Relaxed structures from a DFT study of these cases:
- a 3-atom Bi cluster on bare tetragonal W2N(001), of the β-Mo2N type
- a 4-atom Bi cluster on bare tetragonal W2N(001), of the β-Mo2N type
- a 5-atom Bi cluster on bare tetragonal W2N(001), of the β-Mo2N type
- a 6-atom Bi cluster on bare tetragonal W2N(001), of the β-Mo2N type

They can include metastable forms and reference structures, such as a clean host or a free molecule. Learned potentials proposed many of the starting structures, and made any amorphous part.

A slab (BiN32W64), relaxed in PBEsol with the first 48 atoms held:
97
Lattice="12.1025 0 0 0 12.1025 0 0 0 24.8" pbc="T T F"
W 3.026 0 2
W 9.077 0 2
W 0 3.026 2
W 6.051 3.026 2
W 3.026 6.051 2
W 9.077 6.051 2
W 0 9.077 2
W 6.051 9.077 2
N 4.538 1.513 2.143
N 10.59 1.513 2.143
N 1.513 4.538 2.143
N 7.564 4.538 2.143
N 4.538 7.564 2.143
N 10.59 7.564 2.143
N 1.513 10.59 2.143
N 7.564 10.59 2.143
W 0 0 2.286
W 6.051 0 2.286
W 3.026 3.026 2.286
W 9.077 3.026 2.286
W 0 6.051 2.286
W 6.051 6.051 2.286
W 3.026 9.077 2.286
W 9.077 9.077 2.286
W 1.513 1.513 3.96
W 7.564 1.513 3.96
W 4.538 4.538 3.96
W 10.59 4.538 3.96
W 1.513 7.564 3.96
W 7.564 7.564 3.96
W 4.538 10.59 3.96
W 10.59 10.59 3.96
N 3.026 0 4.103
N 9.077 0 4.103
N 0 3.026 4.103
N 6.051 3.026 4.103
N 3.026 6.051 4.103
N 9.077 6.051 4.103
N 0 9.077 4.103
N 6.051 9.077 4.103
W 4.538 1.513 4.246
W 10.59 1.513 4.246
W 1.513 4.538 4.246
W 7.564 4.538 4.246
W 4.538 7.564 4.246
W 10.59 7.564 4.246
W 1.513 10.59 4.246
W 7.564 10.59 4.246
W 6.062 0.012 6.124
N 1.506 1.509 6.069
N 7.561 1.516 6.065
W 3.017 3.024 6.139
W 9.065 3.014 6.124
N 4.532 4.545 6.072
N 10.586 4.532 6.069
W 12.101 6.043 6.139
W 6.053 6.06 6.139
N 1.519 7.558 6.072
N 7.568 7.57 6.069
W 3.034 9.079 6.139
W 9.089 9.088 6.123
N 4.545 10.594 6.069
N 10.593 10.587 6.065
W 12.091 12.091 6.124
W 3.026 0 6.326
W 9.077 0 6.305
W 6.041 3.035 6.32
W 0.029 3.054 6.318
W 3.025 6.051 6.329
W 9.077 6.051 6.326
W 6.022 9.048 6.318
W 0.01 9.067 6.32
W 4.541 1.511 7.97
W 10.561 1.485 8.002
W 1.511 4.536 7.974
W 7.566 4.536 7.97
W 4.54 7.566 7.974
W 10.588 7.567 7.97
W 1.51 10.591 7.97
W 7.593 10.618 8.002
W 1.542 1.541 8.067
W 7.607 1.47 8.102
W 4.553 4.524 8.068
W 10.619 4.568 8.066
W 7.535 7.535 8.066
W 1.498 7.579 8.068
W 4.51 10.561 8.066
W 10.548 10.634 8.102
N 6 0.002 8.276
N 9.075 3.077 8.276
N 9.079 9.026 8.275
N 0.051 12.1 8.277
N 3.032 3.043 8.351
N 6.033 6.045 8.351
N 0.018 6.058 8.351
N 3.019 9.059 8.351
Bi 9.077 0 10.139

A slab (BiN32W64), relaxed in r2SCAN+rVV10 with the first 48 atoms held:
97
Lattice="12.1025 0 0 0 12.1025 0 0 0 24.8" pbc="T T F"
W 3.026 0 2
W 9.077 0 2
W 0 3.026 2
W 6.051 3.026 2
W 3.026 6.051 2
W 9.077 6.051 2
W 0 9.077 2
W 6.051 9.077 2
N 4.538 1.513 2.143
N 10.59 1.513 2.143
N 1.513 4.538 2.143
N 7.564 4.538 2.143
N 4.538 7.564 2.143
N 10.59 7.564 2.143
N 1.513 10.59 2.143
N 7.564 10.59 2.143
W 0 0 2.286
W 6.051 0 2.286
W 3.026 3.026 2.286
W 9.077 3.026 2.286
W 0 6.051 2.286
W 6.051 6.051 2.286
W 3.026 9.077 2.286
W 9.077 9.077 2.286
W 1.513 1.513 3.96
W 7.564 1.513 3.96
W 4.538 4.538 3.96
W 10.59 4.538 3.96
W 1.513 7.564 3.96
W 7.564 7.564 3.96
W 4.538 10.59 3.96
W 10.59 10.59 3.96
N 3.026 0 4.103
N 9.077 0 4.103
N 0 3.026 4.103
N 6.051 3.026 4.103
N 3.026 6.051 4.103
N 9.077 6.051 4.103
N 0 9.077 4.103
N 6.051 9.077 4.103
W 4.538 1.513 4.246
W 10.59 1.513 4.246
W 1.513 4.538 4.246
W 7.564 4.538 4.246
W 4.538 7.564 4.246
W 10.59 7.564 4.246
W 1.513 10.59 4.246
W 7.564 10.59 4.246
W 6.066 0.011 6.121
N 1.502 1.506 6.075
N 7.559 1.518 6.068
W 3.014 3.024 6.147
W 9.066 3.01 6.121
N 4.531 4.546 6.08
N 10.583 4.528 6.075
W 12.101 6.039 6.147
W 6.053 6.064 6.147
N 1.52 7.557 6.08
N 7.571 7.574 6.075
W 3.038 9.079 6.147
W 9.088 9.092 6.12
N 4.549 10.597 6.075
N 10.594 10.585 6.068
W 12.087 12.091 6.121
W 3.026 0 6.342
W 9.077 0 6.32
W 6.041 3.036 6.337
W 0.032 3.058 6.337
W 3.026 6.051 6.349
W 9.077 6.051 6.342
W 6.019 9.045 6.336
W 0.01 9.067 6.337
W 4.544 1.506 7.97
W 10.561 1.485 8.007
W 1.511 4.536 7.977
W 7.572 4.533 7.97
W 4.54 7.566 7.977
W 10.582 7.57 7.97
W 1.508 10.597 7.97
W 7.593 10.618 8.007
W 7.615 1.461 8.113
W 1.557 1.552 8.081
W 4.558 4.518 8.084
W 10.63 4.583 8.081
W 7.524 7.519 8.081
W 1.493 7.584 8.084
W 4.495 10.55 8.081
W 10.54 10.643 8.113
N 0.058 0.002 8.282
N 9.078 3.083 8.281
N 9.076 9.02 8.279
N 5.994 12.101 8.281
N 3.039 3.05 8.383
N 6.026 6.038 8.383
N 0.025 6.065 8.383
N 3.012 9.052 8.383
Bi 9.077 0 10.166

A slab (BiN32W64), relaxed in RPBE with the first 48 atoms held:
97
Lattice="12.1025 0 0 0 12.1025 0 0 0 24.8" pbc="T T F"
W 3.026 0 2
W 9.077 0 2
W 0 3.026 2
W 6.051 3.026 2
W 3.026 6.051 2
W 9.077 6.051 2
W 0 9.077 2
W 6.051 9.077 2
N 4.538 1.513 2.143
N 10.59 1.513 2.143
N 1.513 4.538 2.143
N 7.564 4.538 2.143
N 4.538 7.564 2.143
N 10.59 7.564 2.143
N 1.513 10.59 2.143
N 7.564 10.59 2.143
W 0 0 2.286
W 6.051 0 2.286
W 3.026 3.026 2.286
W 9.077 3.026 2.286
W 0 6.051 2.286
W 6.051 6.051 2.286
W 3.026 9.077 2.286
W 9.077 9.077 2.286
W 1.513 1.513 3.96
W 7.564 1.513 3.96
W 4.538 4.538 3.96
W 10.59 4.538 3.96
W 1.513 7.564 3.96
W 7.564 7.564 3.96
W 4.538 10.59 3.96
W 10.59 10.59 3.96
N 3.026 0 4.103
N 9.077 0 4.103
N 0 3.026 4.103
N 6.051 3.026 4.103
N 3.026 6.051 4.103
N 9.077 6.051 4.103
N 0 9.077 4.103
N 6.051 9.077 4.103
W 4.538 1.513 4.246
W 10.59 1.513 4.246
W 1.513 4.538 4.246
W 7.564 4.538 4.246
W 4.538 7.564 4.246
W 10.59 7.564 4.246
W 1.513 10.59 4.246
W 7.564 10.59 4.246
N 1.507 1.508 6.134
N 7.561 1.516 6.129
N 4.534 4.543 6.137
N 10.585 4.532 6.134
N 1.518 7.559 6.137
N 7.569 7.57 6.134
N 4.544 10.595 6.134
N 10.593 10.587 6.129
W 6.066 0.012 6.209
W 3.019 3.022 6.216
W 9.065 3.011 6.209
W 12.099 6.045 6.216
W 6.054 6.057 6.216
W 3.032 9.08 6.216
W 9.089 9.091 6.208
W 12.088 12.09 6.209
W 3.026 0 6.413
W 9.077 0 6.397
W 6.042 3.035 6.409
W 0.027 3.053 6.401
W 3.026 6.051 6.416
W 9.077 6.051 6.412
W 6.024 9.05 6.401
W 0.009 9.068 6.409
W 4.54 1.512 8.085
W 10.564 1.487 8.126
W 1.509 4.535 8.086
W 7.565 4.537 8.084
W 4.542 7.568 8.086
W 10.589 7.566 8.084
W 1.511 10.59 8.085
W 7.59 10.615 8.126
W 1.54 1.545 8.173
W 7.613 1.464 8.218
W 4.552 4.525 8.176
W 10.622 4.566 8.173
W 7.532 7.537 8.172
W 1.5 7.577 8.176
W 4.512 10.557 8.173
W 10.541 10.639 8.217
N 0.056 -0.001 8.422
N 5.996 0.001 8.421
N 9.075 3.081 8.421
N 9.078 9.022 8.421
N 3.031 3.046 8.507
N 6.031 6.045 8.507
N 0.02 6.057 8.507
N 3.02 9.057 8.507
Bi 9.077 0 10.347

A slab (Bi3N32W64), relaxed in PBEsol with the first 48 atoms held:
99
Lattice="12.1025 0 0 0 12.1025 0 0 0 24.8" pbc="T T F"
W 3.026 0 2
W 9.077 0 2
W 0 3.026 2
W 6.051 3.026 2
W 3.026 6.051 2
W 9.077 6.051 2
W 0 9.077 2
W 6.051 9.077 2
N 4.538 1.513 2.143
N 10.59 1.513 2.143
N 1.513 4.538 2.143
N 7.564 4.538 2.143
N 4.538 7.564 2.143
N 10.59 7.564 2.143
N 1.513 10.59 2.143
N 7.564 10.59 2.143
W 0 0 2.286
W 6.051 0 2.286
W 3.026 3.026 2.286
W 9.077 3.026 2.286
W 0 6.051 2.286
W 6.051 6.051 2.286
W 3.026 9.077 2.286
W 9.077 9.077 2.286
W 1.513 1.513 3.96
W 7.564 1.513 3.96
W 4.538 4.538 3.96
W 10.59 4.538 3.96
W 1.513 7.564 3.96
W 7.564 7.564 3.96
W 4.538 10.59 3.96
W 10.59 10.59 3.96
N 3.026 0 4.103
N 9.077 0 4.103
N 0 3.026 4.103
N 6.051 3.026 4.103
N 3.026 6.051 4.103
N 9.077 6.051 4.103
N 0 9.077 4.103
N 6.051 9.077 4.103
W 4.538 1.513 4.246
W 10.59 1.513 4.246
W 1.513 4.538 4.246
W 7.564 4.538 4.246
W 4.538 7.564 4.246
W 10.59 7.564 4.246
W 1.513 10.59 4.246
W 7.564 10.59 4.246
W 6.049 12.1 5.922
N 1.527 1.513 6.067
N 7.551 1.5 6.078
W 3.034 3.037 6.149
W 9.072 3.021 6.145
N 10.583 4.532 6.071
N 4.537 4.552 6.071
W 6.037 6.049 6.113
W 12.099 6.047 6.119
N 1.512 7.564 6.066
N 7.564 7.578 6.066
W 3.027 9.078 6.133
W 9.088 9.085 6.149
N 4.552 10.604 6.075
N 10.603 10.588 6.072
W 12.101 12.088 6.114
W 9.093 0.014 6.29
W 0.036 3.049 6.315
W 6.065 3.042 6.29
W 3.022 6.048 6.324
W 9.1 6.087 6.314
W 5.995 9.042 6.331
W 12.099 9.073 6.324
W 2.991 12.046 6.332
N 6.103 0.05 7.956
W 10.6 1.446 7.992
W 4.626 1.473 8.007
W 7.498 4.55 7.991
W 1.497 4.554 7.973
W 4.549 7.527 7.98
W 10.605 7.548 7.973
W 1.476 10.6 7.98
W 7.527 10.677 8.005
W 1.534 1.53 8.059
W 7.734 1.683 8.111
W 4.561 4.394 8.111
W 10.63 4.579 8.061
W 1.503 7.555 8.057
W 7.582 7.586 8.058
W 4.392 10.445 8.125
W 10.446 10.614 8.111
N 2.956 3.037 8.328
N 9.19 3.139 8.317
N 6.02 6.082 8.272
N 9.089 9.008 8.328
N 0.031 12.071 8.274
N 0.018 6.069 8.359
N 2.954 9.004 8.383
Bi 8.984 0 10.193
Bi 6.052 2.937 10.193
Bi 5.46 11.537 10.463

A slab (Bi3N32W64, net moment 0.6 μB), relaxed in PBEsol with the first 48 atoms held:
99
Lattice="12.1025 0 0 0 12.1025 0 0 0 24.8" pbc="T T F"
W 3.026 0 2
W 9.077 0 2
W 0 3.026 2
W 6.051 3.026 2
W 3.026 6.051 2
W 9.077 6.051 2
W 0 9.077 2
W 6.051 9.077 2
N 4.538 1.513 2.143
N 10.59 1.513 2.143
N 1.513 4.538 2.143
N 7.564 4.538 2.143
N 4.538 7.564 2.143
N 10.59 7.564 2.143
N 1.513 10.59 2.143
N 7.564 10.59 2.143
W 0 0 2.286
W 6.051 0 2.286
W 3.026 3.026 2.286
W 9.077 3.026 2.286
W 0 6.051 2.286
W 6.051 6.051 2.286
W 3.026 9.077 2.286
W 9.077 9.077 2.286
W 1.513 1.513 3.96
W 7.564 1.513 3.96
W 4.538 4.538 3.96
W 10.59 4.538 3.96
W 1.513 7.564 3.96
W 7.564 7.564 3.96
W 4.538 10.59 3.96
W 10.59 10.59 3.96
N 3.026 0 4.103
N 9.077 0 4.103
N 0 3.026 4.103
N 6.051 3.026 4.103
N 3.026 6.051 4.103
N 9.077 6.051 4.103
N 0 9.077 4.103
N 6.051 9.077 4.103
W 4.538 1.513 4.246
W 10.59 1.513 4.246
W 1.513 4.538 4.246
W 7.564 4.538 4.246
W 4.538 7.564 4.246
W 10.59 7.564 4.246
W 1.513 10.59 4.246
W 7.564 10.59 4.246
W 0.003 0.009 6.018
W 6.05 12.094 6.032
N 1.507 1.518 6.062
N 7.556 1.505 6.061
W 3.016 3.023 6.148
N 4.532 4.536 6.076
N 10.589 4.536 6.075
W 6.047 6.046 6.132
W 0.004 6.057 6.132
N 1.518 7.567 6.075
N 7.565 7.566 6.074
W 3.035 9.079 6.147
N 4.545 10.585 6.062
N 10.599 10.599 6.063
W 9.061 3.017 6.152
W 9.092 9.085 6.153
W 3.027 0.001 6.316
W 9.077 -0.001 6.342
W 0.015 3.039 6.322
W 6.069 3.033 6.328
W 3.025 6.051 6.329
W 9.077 6.051 6.324
W 6.037 9.064 6.321
W 12.083 9.069 6.328
W 4.542 1.491 7.955
W 10.62 1.475 7.997
W 1.5 4.555 7.969
W 7.557 4.566 7.978
W 4.551 7.549 7.968
W 10.596 7.536 7.978
W 1.51 10.614 7.953
W 7.539 10.626 7.999
N 6.005 0.012 8.099
W 1.609 1.562 8.066
W 7.65 1.583 8.121
W 4.547 4.526 8.071
W 10.589 4.54 8.068
W 1.504 7.577 8.071
W 7.562 7.56 8.068
W 4.445 10.543 8.065
W 10.498 10.518 8.123
N 0.046 12.09 8.08
N 9.1 3.081 8.347
N 0.004 6.048 8.342
N 6.046 6.054 8.342
N 9.052 9.018 8.349
N 3.046 3.066 8.367
N 3.006 9.038 8.365
Bi 7.464 0.002 10.541
Bi 10.778 12.096 10.546
Bi 9.113 0.037 12.942

A slab (Bi3N32W64, net moment 0.4 μB), relaxed in r2SCAN+rVV10 with the first 48 atoms held:
99
Lattice="12.1025 0 0 0 12.1025 0 0 0 24.8" pbc="T T F"
W 3.026 0 2
W 9.077 0 2
W 0 3.026 2
W 6.051 3.026 2
W 3.026 6.051 2
W 9.077 6.051 2
W 0 9.077 2
W 6.051 9.077 2
N 4.538 1.513 2.143
N 10.59 1.513 2.143
N 1.513 4.538 2.143
N 7.564 4.538 2.143
N 4.538 7.564 2.143
N 10.59 7.564 2.143
N 1.513 10.59 2.143
N 7.564 10.59 2.143
W 0 0 2.286
W 6.051 0 2.286
W 3.026 3.026 2.286
W 9.077 3.026 2.286
W 0 6.051 2.286
W 6.051 6.051 2.286
W 3.026 9.077 2.286
W 9.077 9.077 2.286
W 1.513 1.513 3.96
W 7.564 1.513 3.96
W 4.538 4.538 3.96
W 10.59 4.538 3.96
W 1.513 7.564 3.96
W 7.564 7.564 3.96
W 4.538 10.59 3.96
W 10.59 10.59 3.96
N 3.026 0 4.103
N 9.077 0 4.103
N 0 3.026 4.103
N 6.051 3.026 4.103
N 3.026 6.051 4.103
N 9.077 6.051 4.103
N 0 9.077 4.103
N 6.051 9.077 4.103
W 4.538 1.513 4.246
W 10.59 1.513 4.246
W 1.513 4.538 4.246
W 7.564 4.538 4.246
W 4.538 7.564 4.246
W 10.59 7.564 4.246
W 1.513 10.59 4.246
W 7.564 10.59 4.246
W 6.049 12.101 5.9
N 1.531 1.514 6.071
N 7.541 1.49 6.093
N 10.577 4.526 6.077
N 4.539 4.559 6.076
W 6.039 6.048 6.087
W 12.097 6.046 6.12
N 1.51 7.561 6.071
N 7.565 7.582 6.071
W 3.026 9.077 6.136
N 4.559 10.61 6.089
N 10.61 10.59 6.076
W 12.099 12.09 6.088
W 3.034 3.036 6.159
W 9.07 3.019 6.152
W 9.088 9.086 6.159
W 9.094 0.016 6.307
W 6.067 3.043 6.307
W 0.039 3.053 6.329
W 3.022 6.051 6.343
W 9.105 6.09 6.329
W 0 9.073 6.342
W 5.986 9.033 6.355
W 2.982 12.037 6.356
N 6.109 0.058 7.947
W 10.605 1.434 7.999
W 4.642 1.461 8.018
W 1.496 4.559 7.976
W 7.485 4.554 7.999
W 4.562 7.521 7.985
W 10.611 7.547 7.975
W 1.47 10.613 7.985
W 7.513 10.693 8.017
W 1.532 1.544 8.071
W 7.759 1.708 8.127
W 4.542 4.354 8.125
W 10.637 4.586 8.072
W 1.504 7.555 8.069
W 7.595 7.584 8.071
W 4.371 10.423 8.146
W 10.406 10.594 8.125
N 9.212 3.16 8.343
N 6.011 6.075 8.256
N 0.024 12.062 8.257
N 2.94 3.027 8.365
N 0.024 6.075 8.387
N 2.939 8.99 8.412
N 9.079 8.992 8.364
Bi 9.003 0.003 10.213
Bi 6.055 2.953 10.213
Bi 5.4 11.459 10.504

A slab (Bi3N32W64), relaxed in RPBE with the first 48 atoms held:
99
Lattice="12.1025 0 0 0 12.1025 0 0 0 24.8" pbc="T T F"
W 3.026 0 2
W 9.077 0 2
W 0 3.026 2
W 6.051 3.026 2
W 3.026 6.051 2
W 9.077 6.051 2
W 0 9.077 2
W 6.051 9.077 2
N 4.538 1.513 2.143
N 10.59 1.513 2.143
N 1.513 4.538 2.143
N 7.564 4.538 2.143
N 4.538 7.564 2.143
N 10.59 7.564 2.143
N 1.513 10.59 2.143
N 7.564 10.59 2.143
W 0 0 2.286
W 6.051 0 2.286
W 3.026 3.026 2.286
W 9.077 3.026 2.286
W 0 6.051 2.286
W 6.051 6.051 2.286
W 3.026 9.077 2.286
W 9.077 9.077 2.286
W 1.513 1.513 3.96
W 7.564 1.513 3.96
W 4.538 4.538 3.96
W 10.59 4.538 3.96
W 1.513 7.564 3.96
W 7.564 7.564 3.96
W 4.538 10.59 3.96
W 10.59 10.59 3.96
N 3.026 0 4.103
N 9.077 0 4.103
N 0 3.026 4.103
N 6.051 3.026 4.103
N 3.026 6.051 4.103
N 9.077 6.051 4.103
N 0 9.077 4.103
N 6.051 9.077 4.103
W 4.538 1.513 4.246
W 10.59 1.513 4.246
W 1.513 4.538 4.246
W 7.564 4.538 4.246
W 4.538 7.564 4.246
W 10.59 7.564 4.246
W 1.513 10.59 4.246
W 7.564 10.59 4.246
W 6.049 12.101 5.986
N 1.526 1.512 6.131
N 7.551 1.499 6.142
N 10.582 4.531 6.135
N 4.535 4.55 6.129
N 1.514 7.565 6.128
N 7.563 7.578 6.13
N 4.552 10.604 6.134
N 10.602 10.586 6.129
W 3.043 3.03 6.229
W 9.07 3.019 6.23
W 6.037 6.043 6.197
W 12.101 6.049 6.191
W 3.03 9.081 6.209
W 9.082 9.094 6.229
W 12.094 12.089 6.198
W 9.093 0.011 6.376
W 0.034 3.048 6.397
W 6.062 3.042 6.376
W 3.024 6.052 6.414
W 9.099 6.085 6.396
W 5.998 9.042 6.418
W 0.001 9.076 6.414
W 2.99 12.05 6.418
N 6.093 0.041 8.054
W 10.594 1.448 8.113
W 4.618 1.473 8.126
W 7.5 4.543 8.113
W 1.496 4.556 8.083
W 4.551 7.533 8.095
W 10.607 7.547 8.083
W 1.481 10.602 8.095
W 7.525 10.669 8.125
W 1.526 1.531 8.162
W 7.721 1.67 8.224
W 4.57 4.393 8.226
W 10.631 4.58 8.164
W 1.505 7.556 8.163
W 7.582 7.577 8.161
W 4.406 10.457 8.245
W 10.444 10.622 8.226
N 6.019 6.084 8.421
N 0.033 12.07 8.422
N 2.951 3.037 8.47
N 9.19 3.138 8.455
N 0.02 6.072 8.523
N 2.956 9.007 8.532
N 9.088 9.002 8.469
Bi 6.044 2.935 10.395
Bi 8.984 12.094 10.396
Bi 5.384 11.448 10.7

A slab (Bi3N32W64, net moment 1.2 μB), relaxed in r2SCAN+rVV10 with the first 48 atoms held:
99
Lattice="12.1025 0 0 0 12.1025 0 0 0 24.8" pbc="T T F"
W 3.026 0 2
W 9.077 0 2
W 0 3.026 2
W 6.051 3.026 2
W 3.026 6.051 2
W 9.077 6.051 2
W 0 9.077 2
W 6.051 9.077 2
N 4.538 1.513 2.143
N 10.59 1.513 2.143
N 1.513 4.538 2.143
N 7.564 4.538 2.143
N 4.538 7.564 2.143
N 10.59 7.564 2.143
N 1.513 10.59 2.143
N 7.564 10.59 2.143
W 0 0 2.286
W 6.051 0 2.286
W 3.026 3.026 2.286
W 9.077 3.026 2.286
W 0 6.051 2.286
W 6.051 6.051 2.286
W 3.026 9.077 2.286
W 9.077 9.077 2.286
W 1.513 1.513 3.96
W 7.564 1.513 3.96
W 4.538 4.538 3.96
W 10.59 4.538 3.96
W 1.513 7.564 3.96
W 7.564 7.564 3.96
W 4.538 10.59 3.96
W 10.59 10.59 3.96
N 3.026 0 4.103
N 9.077 0 4.103
N 0 3.026 4.103
N 6.051 3.026 4.103
N 3.026 6.051 4.103
N 9.077 6.051 4.103
N 0 9.077 4.103
N 6.051 9.077 4.103
W 4.538 1.513 4.246
W 10.59 1.513 4.246
W 1.513 4.538 4.246
W 7.564 4.538 4.246
W 4.538 7.564 4.246
W 10.59 7.564 4.246
W 1.513 10.59 4.246
W 7.564 10.59 4.246
W 0.002 0.009 5.948
W 6.049 12.091 5.946
N 1.494 1.505 6.074
N 7.547 1.497 6.086
N 4.525 4.527 6.085
N 10.589 4.539 6.079
W 6.046 6.045 6.134
W 0.005 6.059 6.134
N 1.525 7.574 6.085
N 7.563 7.563 6.08
N 4.556 10.596 6.073
N 10.605 10.604 6.085
W 3.009 3.014 6.171
W 9.06 3.021 6.156
W 3.043 9.089 6.171
W 9.095 9.082 6.156
W 3.024 0 6.336
W 0.02 3.042 6.34
W 6.077 3.042 6.349
W 3.027 6.053 6.348
W 9.078 6.052 6.344
W 6.032 9.061 6.341
W 12.077 9.061 6.349
W 9.075 0 6.359
N 6.009 0.002 7.986
W 4.555 1.472 7.954
W 10.629 1.457 7.997
W 1.49 4.564 7.977
W 7.552 4.566 7.986
W 4.562 7.539 7.978
W 10.602 7.537 7.986
W 1.496 10.63 7.955
W 7.525 10.647 7.997
N 0.042 12.1 7.989
W 1.629 1.584 8.091
W 7.665 1.609 8.142
W 4.548 4.533 8.087
W 10.584 4.518 8.079
W 1.505 7.572 8.087
W 7.572 7.585 8.08
W 4.422 10.523 8.09
W 10.488 10.498 8.142
N 3.064 3.088 8.409
N 9.106 3.085 8.4
N 12.093 6.045 8.366
N 6.062 6.06 8.367
N 2.989 9.016 8.41
N 9.049 9.019 8.4
Bi 7.052 0.039 10.531
Bi 11.078 12.075 10.533
Bi 9.066 0.049 12.689

A slab (Bi3N32W64, net moment 0.7 μB), relaxed in RPBE with the first 48 atoms held:
99
Lattice="12.1025 0 0 0 12.1025 0 0 0 24.8" pbc="T T F"
W 3.026 0 2
W 9.077 0 2
W 0 3.026 2
W 6.051 3.026 2
W 3.026 6.051 2
W 9.077 6.051 2
W 0 9.077 2
W 6.051 9.077 2
N 4.538 1.513 2.143
N 10.59 1.513 2.143
N 1.513 4.538 2.143
N 7.564 4.538 2.143
N 4.538 7.564 2.143
N 10.59 7.564 2.143
N 1.513 10.59 2.143
N 7.564 10.59 2.143
W 0 0 2.286
W 6.051 0 2.286
W 3.026 3.026 2.286
W 9.077 3.026 2.286
W 0 6.051 2.286
W 6.051 6.051 2.286
W 3.026 9.077 2.286
W 9.077 9.077 2.286
W 1.513 1.513 3.96
W 7.564 1.513 3.96
W 4.538 4.538 3.96
W 10.59 4.538 3.96
W 1.513 7.564 3.96
W 7.564 7.564 3.96
W 4.538 10.59 3.96
W 10.59 10.59 3.96
N 3.026 0 4.103
N 9.077 0 4.103
N 0 3.026 4.103
N 6.051 3.026 4.103
N 3.026 6.051 4.103
N 9.077 6.051 4.103
N 0 9.077 4.103
N 6.051 9.077 4.103
W 4.538 1.513 4.246
W 10.59 1.513 4.246
W 1.513 4.538 4.246
W 7.564 4.538 4.246
W 4.538 7.564 4.246
W 10.59 7.564 4.246
W 1.513 10.59 4.246
W 7.564 10.59 4.246
W 12.098 0.004 6.109
N 1.506 1.516 6.124
N 7.561 1.507 6.114
N 4.533 4.535 6.144
N 10.586 4.536 6.142
N 1.519 7.568 6.143
N 7.567 7.566 6.142
N 4.546 10.586 6.125
N 10.594 10.596 6.115
W 6.057 12.099 6.12
W 3.017 3.019 6.224
W 9.059 3.011 6.236
W 6.05 6.046 6.215
W 0.001 6.057 6.214
W 3.035 9.082 6.224
W 9.093 9.091 6.236
W 3.027 0.001 6.399
W 9.077 -0.001 6.441
W 0.008 3.035 6.409
W 6.063 3.031 6.418
W 3.025 6.051 6.416
W 9.077 6.051 6.413
W 6.044 9.068 6.41
W 12.088 9.07 6.417
W 4.532 1.497 8.072
W 10.614 1.483 8.125
W 1.5 4.55 8.082
W 7.561 4.558 8.094
W 10.594 7.543 8.094
W 4.55 7.554 8.082
W 1.52 10.607 8.069
W 7.545 10.618 8.129
N 6.002 0.012 8.232
W 1.599 1.561 8.171
W 7.628 1.565 8.236
W 4.547 4.531 8.181
W 10.594 4.546 8.177
W 1.504 7.572 8.18
W 7.558 7.554 8.177
W 4.453 10.543 8.17
W 10.523 10.534 8.235
N 0.049 12.089 8.216
N 3.042 3.069 8.524
N 9.097 3.076 8.49
N 0.005 6.048 8.502
N 6.045 6.053 8.504
N 3.009 9.035 8.523
N 9.056 9.023 8.491
Bi 7.413 0.02 10.754
Bi 10.804 12.08 10.756
Bi 9.108 0.032 13.198

A slab (Bi4N32W64), relaxed in PBEsol with the first 48 atoms held:
100
Lattice="12.1025 0 0 0 12.1025 0 0 0 24.8" pbc="T T F"
W 3.026 0 2
W 9.077 0 2
W 0 3.026 2
W 6.051 3.026 2
W 3.026 6.051 2
W 9.077 6.051 2
W 0 9.077 2
W 6.051 9.077 2
N 4.538 1.513 2.143
N 10.59 1.513 2.143
N 1.513 4.538 2.143
N 7.564 4.538 2.143
N 4.538 7.564 2.143
N 10.59 7.564 2.143
N 1.513 10.59 2.143
N 7.564 10.59 2.143
W 0 0 2.286
W 6.051 0 2.286
W 3.026 3.026 2.286
W 9.077 3.026 2.286
W 0 6.051 2.286
W 6.051 6.051 2.286
W 3.026 9.077 2.286
W 9.077 9.077 2.286
W 1.513 1.513 3.96
W 7.564 1.513 3.96
W 4.538 4.538 3.96
W 10.59 4.538 3.96
W 1.513 7.564 3.96
W 7.564 7.564 3.96
W 4.538 10.59 3.96
W 10.59 10.59 3.96
N 3.026 0 4.103
N 9.077 0 4.103
N 0 3.026 4.103
N 6.051 3.026 4.103
N 3.026 6.051 4.103
N 9.077 6.051 4.103
N 0 9.077 4.103
N 6.051 9.077 4.103
W 4.538 1.513 4.246
W 10.59 1.513 4.246
W 1.513 4.538 4.246
W 7.564 4.538 4.246
W 4.538 7.564 4.246
W 10.59 7.564 4.246
W 1.513 10.59 4.246
W 7.564 10.59 4.246
N 1.516 1.502 6.049
W 3.017 3.023 6.015
W 9.094 3.036 5.996
W 6.063 0.01 6.146
N 7.575 1.526 6.074
N 4.534 4.541 6.063
N 10.59 4.527 6.064
W 12.089 6.043 6.145
N 1.512 7.555 6.067
N 7.564 7.568 6.069
W 3.024 9.077 6.126
W 9.076 9.077 6.073
N 4.54 10.594 6.066
N 10.594 10.58 6.066
W 0.01 12.073 6.141
W 6.04 6.07 6.161
W 6.012 3.011 6.318
W 0.036 3.06 6.295
W 3.05 6.054 6.329
W 9.116 6.08 6.288
W 0.031 9.094 6.311
W 6.028 9.056 6.317
W 2.998 12.083 6.315
W 9.057 12.094 6.304
W 1.425 1.503 8.045
W 10.531 1.493 7.97
W 4.503 1.577 8.007
N 9.148 3.017 8.048
W 1.513 4.506 7.958
W 7.623 4.474 8.012
W 4.524 7.603 7.978
W 10.539 7.577 8
W 1.527 10.56 7.974
W 7.632 10.611 8.013
W 7.465 1.399 8.128
N 2.961 3.034 8.086
W 4.634 4.544 8.135
W 10.672 4.698 8.095
W 7.567 7.424 8.103
W 1.526 7.582 8.057
W 4.542 10.577 8.057
W 10.597 10.699 8.095
N 9.076 9.077 8.181
N 0.089 6.108 8.342
N 5.986 6.087 8.34
N 0.055 12.072 8.332
N 5.971 12.056 8.324
N 3.025 9.087 8.365
Bi 9.094 0.055 10.182
Bi 9.069 5.988 10.163
Bi 4.44 3.001 10.58
Bi 7.4 3.057 10.621
